Relaxed surfaces of Ni2BiTe (P-6m2)

Miller indices refer to the conventional cell with roughly a = 4.1 Å, c = 5.3 Å. A slab's termination, or an adsorbate's site, needn't be the most stable one. Unless it was free, the lattice is the bulk crystal's, which may come from another functional.

A (11-22) slab (14 Bi, 28 Ni and 14 Te atoms), relaxed in r2SCAN+rVV10 with the first 20 atoms held:
56
Lattice="6.988 0 0 0 13.2156 0 0 0 25.6884" pbc="T T F"
Te 5.823 1.623 11.247
Bi 4.659 4.927 11.247
Te 5.823 8.231 11.247
Bi 4.659 11.534 11.247
Ni 3.494 0.616 12.023
Ni 3.494 7.224 12.023
Ni 0 3.861 12.068
Ni 0 10.469 12.068
Te 2.329 2.854 12.844
Bi 1.165 6.158 12.844
Te 2.329 9.462 12.844
Bi 1.165 12.766 12.844
Ni 0 1.848 13.62
Ni 0 8.455 13.62
Ni 3.494 5.093 13.666
Ni 3.494 11.701 13.666
Bi 4.659 0.782 14.442
Te 5.823 4.086 14.442
Bi 4.659 7.39 14.442
Te 5.823 10.694 14.442
Bi 4.726 8.942 7.881
Te 5.931 12.318 7.916
Bi 4.699 2.693 7.965
Te 5.886 5.836 8.111
Bi 1.555 10.104 8.717
Ni 3.63 4.847 8.934
Ni 3.786 11.335 8.857
Ni 6.824 1.465 8.972
Ni 0.027 7.985 9.034
Ni 4.544 0.491 9.41
Bi 1.147 3.706 9.438
Te 2.134 0.381 9.488
Ni 6.182 10.314 9.528
Te 2.333 6.985 9.578
Ni 3.568 9.114 10.311
Ni 6.964 12.559 10.424
Ni 3.478 2.581 10.455
Ni 6.981 5.914 10.465
Ni 6.981 6.402 15.224
Ni 3.478 9.736 15.233
Ni 6.964 12.973 15.265
Ni 3.568 3.203 15.378
Te 2.333 5.332 16.111
Ni 6.182 2.003 16.161
Te 2.134 11.936 16.2
Bi 1.147 8.611 16.251
Ni 4.544 11.826 16.278
Ni 0.027 4.332 16.654
Ni 6.824 10.852 16.716
Ni 3.786 0.982 16.831
Ni 3.63 7.47 16.754
Bi 1.555 2.212 16.971
Te 5.886 6.48 17.577
Bi 4.699 9.624 17.723
Bi 4.726 3.375 17.808
Te 5.931 13.214 17.773
